Relaxed structures: Fe2CoGe

A uniaxial stress strained Fe2CoGe along [001]. Positive strain is tensile. The atoms and the rest of the lattice relaxed, so that the only stress is the imposed one.

Fe2CoGe (F-43m), -1% uniaxial strain along [001], spin-polarized, relaxed in PBEsol (Quantum ESPRESSO):
{"group": "I-4m2", "cell": {"a": 3.999, "c": 5.576}, "sites": [["Co", "2b", 0, 0, 0.5], ["Fe", "2a", 0, 0, 0], ["Fe", "2d", 0, 0.5, 0.75], ["Ge", "2c", 0, 0.5, 0.25]]}

Fe2CoGe (F-43m), -1% uniaxial strain along [001], spin-polarized, relaxed in r2SCAN (GPAW):
{"group": "I-4m2", "cell": {"a": 4.049, "c": 5.644}, "sites": [["Co", "2b", 0, 0, 0.5], ["Fe", "2a", 0, 0, 0], ["Fe", "2d", 0, 0.5, 0.75], ["Ge", "2c", 0, 0.5, 0.25]]}

Fe2CoGe (F-43m), +1% uniaxial strain along [001], spin-polarized, relaxed in PBEsol (Quantum ESPRESSO):
{"group": "I-4m2", "cell": {"a": 3.966, "c": 5.688}, "sites": [["Co", "2b", 0, 0, 0.5], ["Fe", "2a", 0, 0, 0], ["Fe", "2c", 0, 0.5, 0.25], ["Ge", "2d", 0, 0.5, 0.75]]}

Fe2CoGe (F-43m), +1% uniaxial strain along [001], spin-polarized, relaxed in r2SCAN (GPAW):
{"group": "I-4m2", "cell": {"a": 4.016, "c": 5.758}, "sites": [["Co", "2b", 0, 0, 0.5], ["Fe", "2a", 0, 0, 0], ["Fe", "2c", 0, 0.5, 0.25], ["Ge", "2d", 0, 0.5, 0.75]]}

Fe2CoGe (F-43m), +2% uniaxial strain along [001], spin-polarized, relaxed in PBEsol (Quantum ESPRESSO):
{"group": "I-4m2", "cell": {"a": 3.95, "c": 5.745}, "sites": [["Co", "2b", 0, 0, 0.5], ["Fe", "2a", 0, 0, 0], ["Fe", "2c", 0, 0.5, 0.25], ["Ge", "2d", 0, 0.5, 0.75]]}

Fe2CoGe (F-43m), +2% uniaxial strain along [001], spin-polarized, relaxed in r2SCAN (GPAW):
{"group": "I-4m2", "cell": {"a": 4.0, "c": 5.815}, "sites": [["Co", "2b", 0, 0, 0.5], ["Fe", "2a", 0, 0, 0], ["Fe", "2c", 0, 0.5, 0.25], ["Ge", "2d", 0, 0.5, 0.75]]}

Fe2CoGe (F-43m), +2% uniaxial strain along [001], other dimensions held, spin-polarized, relaxed in PBEsol (Quantum ESPRESSO):
{"group": "I-4m2", "cell": {"a": 3.983, "c": 5.745}, "sites": [["Co", "2b", 0, 0, 0.5], ["Fe", "2a", 0, 0, 0], ["Fe", "2c", 0, 0.5, 0.25], ["Ge", "2d", 0, 0.5, 0.75]]}

Fe2CoGe (F-43m), +2% uniaxial strain along [001], other dimensions held, spin-polarized, relaxed in r2SCAN (GPAW):
{"group": "I-4m2", "cell": {"a": 4.031, "c": 5.815}, "sites": [["Co", "2b", 0, 0, 0.5], ["Fe", "2a", 0, 0, 0], ["Fe", "2c", 0, 0.5, 0.25], ["Ge", "2d", 0, 0.5, 0.75]]}
